Relaxed point defects in Cu4SiP8 (I41/a)

Each is one defect in a periodic cell, named by the atoms that it adds and removes. Nearby atoms may have rearranged, and its site needn't be the most stable one. Unless it was free, the lattice is the bulk crystal's, which may come from another functional.

One Cu vacancy (Cu23P48Si6, charge -1), loosely relaxed in r2SCAN:
77
Lattice="6.0918 -6.0918 -8.5502 -6.0918 -6.0918 -8.5502 6.0918 6.0918 -8.5502" pbc="T T T"
P 3.37 -7.257 -20.817
P 4.615 -4.036 -20.603
Cu 2.494 -2.903 -20.277
Cu 2.474 -8.961 -19.621
P 4.258 -5.792 -19.418
Si 6.067 -3.046 -19.239
P 2.792 -4.944 -17.954
P 9.431 -1.167 -17.919
P 1.401 -8.066 -17.79
P 7.174 -4.428 -17.832
P 5.011 -1.642 -17.821
Cu 3.62 -3.202 -16.761
Cu 8.546 -2.888 -16.757
P 1.883 -6.37 -16.515
P 10.346 0.264 -16.487
Si 0.027 -9.159 -16.374
P 1.397 -1.95 -16.401
Cu 6.249 -5.509 -16.034
Cu 5.932 -0.594 -16.013
Cu 0.162 -5.506 -15.332
Cu -0.099 -0.51 -15.211
P 3.323 -7.285 -15.086
P 8.867 1.158 -15.091
P 1.06 -10.597 -14.965
P -1.074 -7.747 -14.989
P 4.694 -4.133 -14.939
P 7.484 -1.974 -14.934
P 4.21 0.276 -14.848
Cu 2.467 -2.889 -14.59
Cu 2.427 -9.013 -13.903
P 4.22 -5.834 -13.662
P 7.981 -0.279 -13.66
P -1.102 -1.742 -13.596
P 4.701 1.964 -13.565
P 1.092 -4.449 -13.519
Si 6.081 -3.045 -13.537
P 3.305 -1.147 -13.409
Cu -0.159 -6.693 -13.166
Cu 6.262 0.598 -12.48
P 2.776 -4.93 -12.236
P 1.392 -8.067 -12.079
P 7.169 -4.428 -12.12
Si -0.004 -3.045 -12.134
P 5 -1.646 -12.135
P -1.883 -5.825 -11.986
P 1.817 -0.236 -12.018
Cu 3.627 2.883 -11.748
Cu 3.633 -3.201 -11.055
P 1.886 -6.37 -10.806
P -1.385 -4.127 -10.721
P 1.41 -1.966 -10.749
P 7.18 1.652 -10.659
P 5.011 4.427 -10.665
P 2.755 1.15 -10.579
P -2.777 -7.254 -10.544
Cu 6.247 -5.496 -10.319
Cu 5.937 -0.597 -10.321
Cu -0.153 -0.604 -9.66
Cu 0.161 -5.502 -9.63
P 4.701 -4.126 -9.221
Si 6.103 3.046 -9.247
P -4.213 -6.347 -9.131
P 4.211 0.271 -9.147
Cu -2.448 -3.195 -8.909
Cu 2.457 -2.888 -8.9
P 4.695 1.959 -7.862
P 1.089 -4.444 -7.822
P -1.074 -1.654 -7.824
P -3.334 -4.893 -7.711
P 3.329 -1.172 -7.716
Si 0.005 -3.055 -6.412
P 1.864 -0.295 -6.285
Cu 3.603 2.835 -6.047
Cu 3.637 -3.208 -5.381
P 1.399 -1.988 -5.006
P 2.745 1.147 -4.862
Cu -0.158 -0.613 -3.93

One Si vacancy (Cu24P48Si5, charge +2), loosely relaxed in r2SCAN:
77
Lattice="6.0918 -6.0918 -8.5502 -6.0918 -6.0918 -8.5502 6.0918 6.0918 -8.5502" pbc="T T T"
Cu 6.256 -5.465 -21.651
P 3.333 -7.248 -20.799
P 4.667 -4.114 -20.582
Cu 2.456 -2.896 -20.258
Cu 2.449 -8.982 -19.646
P 4.201 -5.837 -19.331
Si 6.089 -3.046 -19.188
P 1.204 -8.257 -17.856
P 2.686 -5.031 -17.912
P 9.496 -1.068 -17.911
P 7.187 -4.424 -17.787
P 4.992 -1.666 -17.79
Cu 3.571 -3.257 -16.79
Cu 8.608 -2.836 -16.787
P 1.744 -6.543 -16.578
P 1.39 -1.967 -16.426
Cu 6.233 -5.512 -16.02
Cu 5.944 -0.577 -16.022
Cu 0.138 -5.569 -15.298
Cu -0.133 -0.526 -15.301
P 3.282 -7.304 -15.113
P 8.905 1.213 -15.114
P 4.668 -4.129 -14.962
P 7.511 -1.958 -14.962
P 1.055 -10.498 -14.889
P -1.05 -7.774 -14.889
P 4.209 0.296 -14.846
Cu 2.464 -2.885 -14.603
Cu 2.475 -9.025 -13.882
P 4.198 -5.831 -13.69
P 7.991 -0.257 -13.689
P 1.088 -4.43 -13.551
Si 6.089 -3.042 -13.592
P -1.085 -1.662 -13.552
P 3.325 -1.155 -13.453
P 4.701 1.971 -13.54
Cu -0.173 -6.712 -13.098
Cu 6.25 0.575 -12.497
P 2.76 -4.937 -12.246
P 7.156 -4.446 -12.188
P 5.019 -1.639 -12.188
Si 0.002 -3.045 -12.144
P 1.417 -8.072 -12.035
P -1.917 -5.819 -11.987
P 1.908 -0.263 -11.987
Cu 3.638 2.894 -11.709
Cu 3.641 -3.202 -11.094
P 1.894 -6.352 -10.782
P -1.402 -4.12 -10.729
P 1.408 -1.968 -10.73
P 7.159 1.643 -10.685
P 5.025 4.445 -10.685
P -2.77 -7.26 -10.531
P 2.769 1.171 -10.526
Cu 6.256 -5.479 -10.349
Cu 5.927 -0.62 -10.343
Cu 0.157 -5.474 -9.626
Cu -0.154 -0.62 -9.625
P 4.881 -3.942 -9.313
Si 6.093 3.044 -9.278
P -4.237 -6.346 -9.125
P 4.234 0.254 -9.12
Cu -2.519 -3.212 -8.897
Cu 2.519 -2.879 -8.896
P 4.351 -5.645 -8.029
P 4.706 1.967 -7.872
P 1.103 -4.423 -7.819
P -1.1 -1.674 -7.819
P -3.386 -4.887 -7.662
P 3.383 -1.205 -7.66
Si 0.001 -3.048 -6.396
P 1.876 -0.294 -6.298
Cu 3.628 2.886 -6.053
Cu 3.618 -3.155 -5.334
P 1.393 -1.973 -4.992
P 2.758 1.161 -4.903
Cu -0.159 -0.579 -3.951

One Si vacancy (Cu24P48Si5, charge -2, atomic moments summing to 1.2 μB), relaxed in r2SCAN:
77
Lattice="6.0918 -6.0918 -8.5502 -6.0918 -6.0918 -8.5502 6.0918 6.0918 -8.5502" pbc="T T T"
Cu 6.37 -5.332 -21.718
P 3.347 -7.267 -20.803
P 4.704 -4.11 -20.622
Cu 2.474 -2.878 -20.286
Cu 2.484 -8.959 -19.594
P 4.22 -5.823 -19.363
Si 6.091 -3.044 -19.211
P 2.747 -4.976 -17.923
P 9.438 -1.119 -17.922
P 1.313 -8.203 -17.781
P 7.181 -4.426 -17.802
P 5 -1.662 -17.804
Cu 3.61 -3.231 -16.772
Cu 8.569 -2.859 -16.772
P 1.801 -6.479 -16.582
P 1.383 -1.941 -16.412
Cu 6.222 -5.526 -16.038
Cu 5.957 -0.566 -16.037
Cu 0.133 -5.606 -15.3
Cu -0.131 -0.484 -15.296
P 1.008 -10.408 -15.078
P -1.013 -7.859 -15.074
P 3.289 -7.278 -15.094
P 8.897 1.185 -15.094
P 4.687 -4.128 -14.939
P 7.495 -1.964 -14.94
P 4.224 0.272 -14.842
Cu 2.469 -2.874 -14.607
Cu 2.426 -9.014 -13.897
P 4.2 -5.826 -13.664
P 7.988 -0.267 -13.665
P 1.09 -4.435 -13.575
P -1.092 -1.662 -13.578
Si 6.091 -3.045 -13.548
P 4.705 1.948 -13.539
P 3.332 -1.157 -13.422
Cu -0.277 -6.835 -13.167
Cu 6.26 0.566 -12.45
P 2.747 -4.917 -12.253
Si 0 -3.047 -12.172
P 1.384 -8.07 -12.075
P 7.173 -4.428 -12.135
P 5.008 -1.662 -12.137
P -1.885 -5.83 -11.993
P 1.877 -0.259 -11.995
Cu 3.618 2.874 -11.736
Cu 3.603 -3.223 -11.043
P 1.877 -6.361 -10.812
P 1.393 -1.982 -10.751
P -1.39 -4.112 -10.748
P 7.188 1.668 -10.673
P 4.995 4.419 -10.675
P -2.77 -7.248 -10.538
P 2.766 1.156 -10.539
Cu 6.249 -5.419 -10.289
Cu 5.932 -0.67 -10.29
Cu 0.186 -5.431 -9.642
Cu -0.184 -0.667 -9.644
Si 6.093 3.044 -9.258
P 4.775 -3.981 -9.232
P -4.214 -6.325 -9.117
P 4.208 0.234 -9.116
Cu -2.438 -3.214 -8.892
Cu 2.439 -2.881 -8.89
P 4.294 -5.705 -8.033
P 4.71 1.94 -7.861
P 1.086 -4.436 -7.786
P -1.085 -1.66 -7.787
P -3.355 -4.881 -7.653
P 3.351 -1.21 -7.653
Si 0 -3.048 -6.377
P 1.861 -0.274 -6.292
Cu 3.621 2.87 -6.059
Cu 3.665 -3.169 -5.349
P 1.386 -1.951 -4.989
P 2.755 1.157 -4.873
Cu -0.168 -0.57 -3.899

One Si vacancy (Cu24P48Si5, charge -4), loosely relaxed in r2SCAN:
77
Lattice="6.0918 -6.0918 -8.5502 -6.0918 -6.0918 -8.5502 6.0918 6.0918 -8.5502" pbc="T T T"
Cu 6.343 -5.438 -21.748
P 3.342 -7.274 -20.802
P 4.712 -4.122 -20.655
Cu 2.485 -2.856 -20.315
Cu 2.43 -8.897 -19.575
P 4.217 -5.809 -19.369
Si 6.09 -3.044 -19.245
P 2.774 -4.93 -17.93
P 9.411 -1.162 -17.93
P 7.173 -4.434 -17.83
P 5.008 -1.653 -17.832
P 1.296 -8.192 -17.717
Cu 3.622 -3.199 -16.757
Cu 8.558 -2.889 -16.757
P 1.807 -6.447 -16.622
P 1.39 -1.953 -16.426
Cu 6.247 -5.5 -16.023
Cu 5.931 -0.588 -16.022
Cu 0.15 -5.555 -15.339
Cu -0.148 -0.539 -15.337
P 0.938 -10.417 -15.064
P -0.942 -7.854 -15.065
P 3.277 -7.262 -15.117
P 8.907 1.169 -15.118
P 4.695 -4.124 -14.935
P 7.487 -1.966 -14.936
P 4.2 0.263 -14.847
Cu 2.444 -2.883 -14.59
Cu 2.406 -9.015 -13.933
P 4.193 -5.828 -13.672
P 7.995 -0.265 -13.671
P 4.721 1.937 -13.553
P 1.06 -4.453 -13.532
Si 6.091 -3.044 -13.532
P -1.059 -1.644 -13.535
P 3.331 -1.167 -13.404
Cu -0.252 -6.74 -13.199
Cu 6.282 0.575 -12.453
P 2.754 -4.91 -12.252
P 1.379 -8.059 -12.104
P 7.178 -4.414 -12.112
Si 0.001 -3.047 -12.114
P 5.004 -1.674 -12.113
P -1.864 -5.807 -11.979
P 1.858 -0.284 -11.978
Cu 3.604 2.856 -11.767
Cu 3.672 -3.293 -11.026
P 1.878 -6.372 -10.818
P -1.41 -4.099 -10.703
P 1.408 -1.993 -10.702
P 7.207 1.685 -10.683
P 4.976 4.404 -10.684
P -2.772 -7.232 -10.551
P 2.768 1.141 -10.551
Cu 6.223 -5.43 -10.294
Cu 5.954 -0.662 -10.291
Cu 0.168 -5.473 -9.633
Cu -0.17 -0.622 -9.634
Si 6.092 3.045 -9.27
P 4.797 -3.991 -9.161
P -4.225 -6.317 -9.115
P 4.218 0.226 -9.114
Cu -2.515 -3.195 -8.878
Cu 2.517 -2.902 -8.884
P 4.288 -5.739 -8.07
P 4.702 1.953 -7.874
P 1.099 -4.432 -7.808
P -1.1 -1.664 -7.808
P -3.412 -4.859 -7.608
P 3.407 -1.233 -7.609
Si 0 -3.048 -6.402
P 1.884 -0.264 -6.299
Cu 3.647 2.881 -6.041
Cu 3.679 -3.166 -5.384
P 1.373 -1.94 -5.005
P 2.756 1.167 -4.856
Cu -0.188 -0.58 -3.905

One Si vacancy (Cu24P48Si5, charge +1, atomic moments summing to 0.6 μB), loosely relaxed in r2SCAN:
77
Lattice="6.0918 -6.0918 -8.5502 -6.0918 -6.0918 -8.5502 6.0918 6.0918 -8.5502" pbc="T T T"
Cu 6.266 -5.472 -21.657
P 3.334 -7.257 -20.795
P 4.675 -4.117 -20.6
Cu 2.462 -2.899 -20.268
Cu 2.447 -8.978 -19.627
P 4.209 -5.833 -19.34
Si 6.09 -3.045 -19.207
P 2.696 -5.02 -17.921
P 9.487 -1.076 -17.922
P 1.208 -8.246 -17.836
P 7.191 -4.418 -17.802
P 4.99 -1.672 -17.803
Cu 3.577 -3.256 -16.782
Cu 8.603 -2.835 -16.78
P 1.754 -6.532 -16.577
P 1.391 -1.967 -16.426
Cu 6.23 -5.504 -16.03
Cu 5.95 -0.586 -16.031
Cu 0.138 -5.565 -15.301
Cu -0.133 -0.527 -15.303
P 3.283 -7.299 -15.107
P 8.903 1.206 -15.107
P 4.672 -4.127 -14.954
P 7.509 -1.962 -14.954
P 1.07 -10.5 -14.915
P -1.074 -7.766 -14.911
P 4.222 0.282 -14.847
Cu 2.462 -2.882 -14.6
Cu 2.469 -9.016 -13.883
P 4.193 -5.829 -13.68
P 7.993 -0.262 -13.679
Si 6.09 -3.044 -13.581
P 1.087 -4.432 -13.54
P -1.085 -1.661 -13.542
P 4.7 1.963 -13.548
P 3.33 -1.158 -13.441
Cu -0.178 -6.706 -13.105
Cu 6.252 0.578 -12.496
P 2.76 -4.929 -12.244
P 7.156 -4.447 -12.176
P 5.024 -1.641 -12.176
P 1.412 -8.067 -12.052
Si 0.001 -3.046 -12.136
P -1.912 -5.818 -11.988
P 1.906 -0.269 -11.988
Cu 3.633 2.896 -11.718
Cu 3.638 -3.203 -11.078
P 1.886 -6.353 -10.79
P -1.401 -4.118 -10.727
P 1.405 -1.973 -10.729
P 7.163 1.647 -10.69
P 5.021 4.441 -10.69
P -2.775 -7.26 -10.542
P 2.773 1.169 -10.541
Cu 6.252 -5.479 -10.34
Cu 5.927 -0.617 -10.335
Cu 0.158 -5.471 -9.629
Cu -0.155 -0.622 -9.629
P 4.873 -3.947 -9.294
Si 6.093 3.045 -9.28
P -4.227 -6.346 -9.124
P 4.223 0.256 -9.119
Cu -2.498 -3.212 -8.893
Cu 2.499 -2.879 -8.891
P 4.34 -5.655 -8.028
P 4.705 1.968 -7.873
P 1.099 -4.432 -7.811
P -1.096 -1.664 -7.811
P -3.368 -4.897 -7.666
P 3.364 -1.192 -7.665
Si 0 -3.048 -6.396
P 1.862 -0.283 -6.295
Cu 3.63 2.882 -6.049
Cu 3.623 -3.166 -5.334
P 1.392 -1.967 -4.997
P 2.756 1.161 -4.892
Cu -0.161 -0.582 -3.95

One Si vacancy (Cu24P48Si5, charge -1, atomic moments summing to 1.8 μB), relaxed in r2SCAN:
77
Lattice="6.0918 -6.0918 -8.5502 -6.0918 -6.0918 -8.5502 6.0918 6.0918 -8.5502" pbc="T T T"
Cu 6.295 -5.422 -21.701
P 3.333 -7.258 -20.795
P 4.689 -4.11 -20.617
Cu 2.477 -2.891 -20.301
Cu 2.451 -8.959 -19.61
P 4.213 -5.821 -19.353
Si 6.091 -3.044 -19.217
P 2.747 -4.958 -17.925
P 9.438 -1.137 -17.924
P 1.31 -8.146 -17.785
P 7.18 -4.431 -17.812
P 5.001 -1.658 -17.814
Cu 3.607 -3.215 -16.763
Cu 8.573 -2.875 -16.762
P 1.815 -6.443 -16.563
P 10.372 0.35 -16.563
P 1.391 -1.956 -16.419
Cu 6.247 -5.516 -16.027
Cu 5.93 -0.575 -16.025
Cu 0.143 -5.549 -15.309
Cu -0.14 -0.54 -15.305
P 3.294 -7.274 -15.099
P 8.89 1.18 -15.1
P 1.012 -10.455 -15.013
P -1.02 -7.81 -15.002
P 4.692 -4.13 -14.945
P 7.488 -1.961 -14.946
P 4.201 0.284 -14.844
Cu 2.462 -2.879 -14.595
Cu 2.424 -9.009 -13.913
P 4.207 -5.827 -13.669
P 7.98 -0.266 -13.67
Si 6.09 -3.045 -13.552
P 1.089 -4.431 -13.541
P -1.089 -1.666 -13.545
P 4.704 1.958 -13.548
P 3.328 -1.159 -13.422
Cu -0.198 -6.745 -13.15
Cu 6.258 0.582 -12.472
P 2.762 -4.926 -12.243
P 1.401 -8.071 -12.069
P 7.167 -4.439 -12.142
Si 0 -3.047 -12.13
P 5.014 -1.651 -12.143
P -1.887 -5.824 -11.993
P 1.881 -0.266 -11.993
Cu 3.616 2.889 -11.751
Cu 3.638 -3.223 -11.06
P 1.884 -6.363 -10.802
P -1.391 -4.125 -10.72
P 1.393 -1.968 -10.722
P 7.184 1.664 -10.678
P 5 4.424 -10.679
P -2.77 -7.259 -10.548
P 2.767 1.167 -10.548
Cu 6.243 -5.459 -10.312
Cu 5.938 -0.634 -10.31
Cu 0.176 -5.468 -9.632
Cu -0.176 -0.632 -9.633
Si 6.093 3.045 -9.267
P 4.78 -4.042 -9.239
P -4.222 -6.343 -9.133
P 4.218 0.252 -9.131
Cu -2.49 -3.199 -8.897
Cu 2.491 -2.894 -8.896
P 4.701 1.958 -7.868
P 1.096 -4.43 -7.808
P -1.095 -1.667 -7.807
P -3.376 -4.884 -7.678
P 3.372 -1.205 -7.676
Si 0.001 -3.049 -6.397
P 1.882 -0.285 -6.294
Cu 3.629 2.877 -6.045
Cu 3.665 -3.176 -5.364
P 1.388 -1.961 -4.999
P 2.759 1.16 -4.874
Cu -0.165 -0.586 -3.923

One Si vacancy (Cu24P48Si5, charge -3, atomic moments summing to 0.6 μB), relaxed in r2SCAN:
77
Lattice="6.0918 -6.0918 -8.5502 -6.0918 -6.0918 -8.5502 6.0918 6.0918 -8.5502" pbc="T T T"
Cu 6.397 -5.309 -21.729
P 3.353 -7.273 -20.815
P 4.709 -4.115 -20.627
Cu 2.473 -2.869 -20.28
Cu 2.492 -8.956 -19.6
P 4.221 -5.825 -19.367
Si 6.09 -3.044 -19.214
P 2.75 -4.982 -17.919
P 9.435 -1.112 -17.919
P 1.303 -8.22 -17.796
P 7.183 -4.423 -17.802
P 4.998 -1.664 -17.803
Cu 3.61 -3.234 -16.768
Cu 8.569 -2.856 -16.768
P 1.793 -6.5 -16.601
P 1.379 -1.934 -16.406
Cu 6.224 -5.529 -16.042
Cu 5.955 -0.562 -16.041
Cu 0.134 -5.63 -15.307
Cu -0.132 -0.461 -15.301
P 0.973 -10.362 -15.089
P -0.976 -7.905 -15.086
P 3.285 -7.281 -15.099
P 8.901 1.188 -15.1
P 4.69 -4.129 -14.936
P 7.491 -1.962 -14.936
P 4.221 0.274 -14.848
Cu 2.465 -2.873 -14.598
Cu 2.428 -9.018 -13.89
P 4.194 -5.832 -13.668
P 7.994 -0.261 -13.669
P 1.077 -4.446 -13.579
P -1.079 -1.654 -13.583
Si 6.09 -3.045 -13.541
P 4.709 1.945 -13.538
P 3.332 -1.151 -13.419
Cu -0.302 -6.858 -13.181
Cu 6.27 0.566 -12.443
P 2.742 -4.911 -12.265
Si 0 -3.048 -12.174
P 1.38 -8.066 -12.078
P 7.173 -4.433 -12.131
P 5.007 -1.655 -12.132
P -1.872 -5.831 -11.991
P 1.865 -0.26 -11.992
Cu 3.619 2.865 -11.73
Cu 3.595 -3.224 -11.048
P 1.876 -6.358 -10.815
P 1.402 -1.994 -10.75
P -1.4 -4.1 -10.748
P 7.192 1.673 -10.668
P 4.99 4.414 -10.669
P -2.771 -7.238 -10.536
P 2.766 1.146 -10.536
Cu 6.246 -5.421 -10.286
Cu 5.936 -0.667 -10.285
Cu 0.185 -5.421 -9.647
Cu -0.184 -0.677 -9.648
P 4.787 -3.965 -9.245
Si 6.092 3.045 -9.25
P -4.214 -6.314 -9.104
P 4.209 0.222 -9.104
Cu -2.452 -3.214 -8.89
Cu 2.453 -2.879 -8.887
P 4.303 -5.684 -8.052
P 4.713 1.933 -7.855
P 1.089 -4.431 -7.788
P -1.088 -1.665 -7.789
P -3.378 -4.861 -7.625
P 3.375 -1.23 -7.623
Si 0 -3.048 -6.376
P 1.864 -0.275 -6.298
Cu 3.624 2.869 -6.05
Cu 3.662 -3.165 -5.342
P 1.382 -1.947 -4.988
P 2.755 1.151 -4.869
Cu -0.177 -0.57 -3.891

One P vacancy (Cu24P47Si6, charge +1), relaxed in r2SCAN:
77
Lattice="6.0918 -6.0918 -8.5502 -6.0918 -6.0918 -8.5502 6.0918 6.0918 -8.5502" pbc="T T T"
Cu 6.248 -5.423 -21.736
P 3.33 -7.292 -20.846
P 4.653 -4.153 -20.571
Cu 2.481 -2.899 -20.267
Cu 2.337 -8.918 -19.646
P 4.161 -5.889 -19.334
Si 6.072 -3.082 -19.183
P 2.509 -5.4 -17.891
P 9.476 -1.111 -17.922
P 1.632 -7.782 -17.805
P 7.212 -4.432 -17.793
P 4.917 -1.792 -17.755
Cu 3.511 -3.453 -16.818
Cu 8.624 -2.869 -16.757
P 10.379 0.373 -16.532
Si 0.147 -8.925 -16.419
P 1.39 -1.978 -16.428
Cu 6.214 -5.556 -16.06
Cu 5.919 -0.564 -16.114
Cu -0.13 -0.553 -15.346
P 8.883 1.195 -15.089
P 1.1 -10.457 -15.023
P -1.069 -7.689 -14.986
P 3.254 -7.267 -15
Cu -0.271 -5.381 -15.011
P 4.672 -4.182 -14.953
P 7.467 -1.948 -15.007
P 4.22 0.298 -14.874
Cu 2.5 -2.891 -14.635
Cu 2.482 -9.038 -13.843
P 7.972 -0.283 -13.7
P 4.223 -5.866 -13.648
P 1.139 -4.398 -13.559
Si 6.085 -3.053 -13.615
P -1.062 -1.645 -13.557
P 3.322 -1.157 -13.465
P 4.711 1.958 -13.55
Cu -0.187 -6.801 -13.063
Cu 6.232 0.534 -12.46
P 2.785 -4.942 -12.228
P 7.163 -4.421 -12.175
Si 0.023 -3.042 -12.151
P 5.009 -1.668 -12.2
P 1.396 -8.096 -12.034
P 1.861 -0.271 -12.021
P -1.862 -5.804 -11.946
Cu 3.649 2.88 -11.702
Cu 3.638 -3.187 -11.059
P 1.896 -6.373 -10.799
P -1.367 -4.089 -10.713
P 1.411 -1.975 -10.747
P 7.197 1.643 -10.723
P 5.025 4.444 -10.693
P 2.759 1.149 -10.577
P -2.768 -7.265 -10.543
Cu 6.302 -5.4 -10.295
Cu 5.905 -0.713 -10.309
Cu 0.249 -5.366 -9.678
Cu -0.201 -0.704 -9.651
Si 6.124 3.033 -9.313
P 4.797 -3.988 -9.244
P 4.217 0.242 -9.173
P -4.203 -6.36 -9.134
Cu -2.479 -3.111 -8.955
Cu 2.438 -2.876 -8.9
P 4.674 1.984 -7.949
P 1.081 -4.428 -7.794
P -3.305 -4.877 -7.746
P -1.129 -1.625 -7.743
P 3.315 -1.167 -7.719
Si -0.003 -3.03 -6.391
P 1.872 -0.265 -6.29
Cu 3.712 2.838 -6.043
Cu 3.683 -3.185 -5.335
P 1.398 -1.959 -5.002
P 2.782 1.161 -4.863
Cu -0.087 -0.538 -3.876

One P vacancy (Cu24P47Si6, charge -1), relaxed in r2SCAN:
77
Lattice="6.0918 -6.0918 -8.5502 -6.0918 -6.0918 -8.5502 6.0918 6.0918 -8.5502" pbc="T T T"
Cu 6.257 -5.416 -21.747
P 3.353 -7.302 -20.867
P 4.662 -4.164 -20.559
Cu 2.508 -2.923 -20.251
Cu 2.399 -8.944 -19.659
P 4.156 -5.913 -19.338
Si 6.078 -3.092 -19.163
P 1.578 -7.775 -17.897
P 2.483 -5.455 -17.898
P 9.491 -1.113 -17.925
P 7.212 -4.429 -17.763
P 4.917 -1.822 -17.73
Cu 3.522 -3.479 -16.801
Cu 8.642 -2.867 -16.751
P 10.39 0.386 -16.547
Si 0.169 -8.912 -16.437
P 1.4 -1.998 -16.427
Cu 6.209 -5.575 -16.061
Cu 5.925 -0.554 -16.131
Cu -0.123 -0.549 -15.359
P 3.155 -7.099 -15.07
P 8.898 1.196 -15.087
P 1.11 -10.421 -15.019
P -1.071 -7.695 -14.997
Cu -0.311 -5.386 -14.98
P 7.479 -1.948 -15.007
P 4.668 -4.191 -14.922
P 4.231 0.314 -14.873
Cu 2.513 -2.907 -14.631
Cu 2.491 -8.918 -13.899
P 7.988 -0.282 -13.699
P 4.25 -5.898 -13.612
P 1.139 -4.415 -13.559
Si 6.093 -3.056 -13.619
P -1.041 -1.654 -13.582
P 3.312 -1.152 -13.482
P 4.692 1.961 -13.536
Cu -0.188 -6.835 -13.056
Cu 6.247 0.557 -12.495
P 2.797 -4.945 -12.237
P 7.18 -4.425 -12.17
Si 0.03 -3.048 -12.164
P 5.002 -1.656 -12.224
P 1.412 -8.113 -12.015
P 1.867 -0.254 -12.025
P -1.854 -5.821 -11.927
Cu 3.615 2.884 -11.725
Cu 3.632 -3.177 -11.059
P 1.901 -6.367 -10.794
P 1.401 -1.966 -10.76
P -1.37 -4.073 -10.717
P 7.19 1.627 -10.734
P 5.032 4.418 -10.694
P 2.747 1.159 -10.562
P -2.755 -7.281 -10.523
Cu 5.849 -0.691 -10.361
Cu 6.329 -5.4 -10.297
Cu 0.293 -5.289 -9.675
Cu -0.248 -0.776 -9.627
P 4.81 -3.983 -9.259
Si 6.13 3.013 -9.313
P 4.197 0.231 -9.176
P -4.202 -6.367 -9.121
Cu -2.478 -3.082 -8.932
Cu 2.402 -2.872 -8.903
P 4.671 1.969 -7.95
P 1.07 -4.418 -7.756
P -3.311 -4.863 -7.741
P -1.168 -1.599 -7.687
P 3.297 -1.171 -7.712
Si -0.029 -3.01 -6.359
P 1.858 -0.278 -6.271
Cu 3.72 2.815 -6.038
Cu 3.68 -3.18 -5.327
P 1.424 -1.976 -4.977
P 2.796 1.141 -4.856
Cu -0.09 -0.569 -3.872

One P vacancy (Cu24P47Si6, charge -3), loosely relaxed in r2SCAN:
77
Lattice="6.0918 -6.0918 -8.5502 -6.0918 -6.0918 -8.5502 6.0918 6.0918 -8.5502" pbc="T T T"
Cu 6.469 -5.139 -21.728
P 3.39 -7.288 -20.804
P 4.697 -4.115 -20.656
Cu 2.457 -2.909 -20.332
Cu 2.503 -9.004 -19.61
P 4.271 -5.825 -19.373
Si 6.082 -3.016 -19.282
P 2.818 -4.939 -17.925
P 7.169 -4.443 -17.904
P 5 -1.623 -17.896
P 9.44 -1.171 -17.94
P 1.371 -8.105 -17.804
Cu 3.611 -3.142 -16.763
Cu 8.501 -2.878 -16.775
P 1.903 -6.421 -16.54
P 1.562 -1.747 -16.505
P 10.386 0.239 -16.498
Si 0.02 -9.212 -16.348
Cu 6.382 -5.275 -15.987
Cu 5.84 -0.662 -15.957
Cu 0.207 -5.509 -15.352
P 1.218 -10.594 -15.171
Cu -0.008 -0.483 -15.233
P 3.334 -7.342 -15.117
P 8.888 1.136 -15.112
P -1.073 -7.759 -15.018
P 4.697 -4.095 -14.954
P 7.486 -1.98 -14.923
P 4.053 0.274 -14.878
Cu 2.428 -2.81 -14.608
Cu 2.466 -9.083 -13.96
P 4.255 -5.853 -13.735
P 8.008 -0.29 -13.655
P 1.118 -4.434 -13.551
P -1.071 -1.735 -13.593
P 4.758 1.878 -13.555
Si 6.094 -3.047 -13.515
P 3.422 -1.146 -13.421
Cu -0.124 -6.72 -13.211
Cu 6.359 0.645 -12.466
P 2.797 -4.963 -12.276
P 1.434 -8.085 -12.123
P 7.182 -4.459 -12.147
Si 0.004 -3.071 -12.129
P -1.857 -5.873 -12.048
P 5.018 -1.719 -12.05
P 1.92 -0.263 -12.03
Cu 3.673 2.897 -11.805
Cu 3.63 -3.269 -11.054
P 1.886 -6.378 -10.834
P -1.411 -4.182 -10.748
P 1.389 -1.956 -10.736
P 5.035 4.437 -10.68
P -2.838 -7.243 -10.606
P 2.8 1.178 -10.594
P 7.213 1.662 -10.627
Cu 6.283 -5.532 -10.331
Cu 5.962 -0.57 -10.328
Cu 0.139 -5.567 -9.611
Cu -0.173 -0.643 -9.514
P -4.001 -6.014 -9.168
P 4.708 -4.149 -9.233
Si 6.214 3.155 -9.24
P 4.262 0.33 -9.148
Cu -2.693 -3.64 -8.873
Cu 2.48 -2.882 -8.906
P 1.116 -4.465 -7.852
P -1.214 -1.945 -7.93
P 4.789 2.016 -7.861
P 3.357 -1.138 -7.751
Si -0.021 -3.125 -6.437
P 1.878 -0.287 -6.322
Cu 3.612 2.857 -6.084
Cu 3.619 -3.202 -5.394
P 1.382 -1.998 -5.071
P 2.767 1.145 -4.89
Cu -0.146 -0.615 -3.96
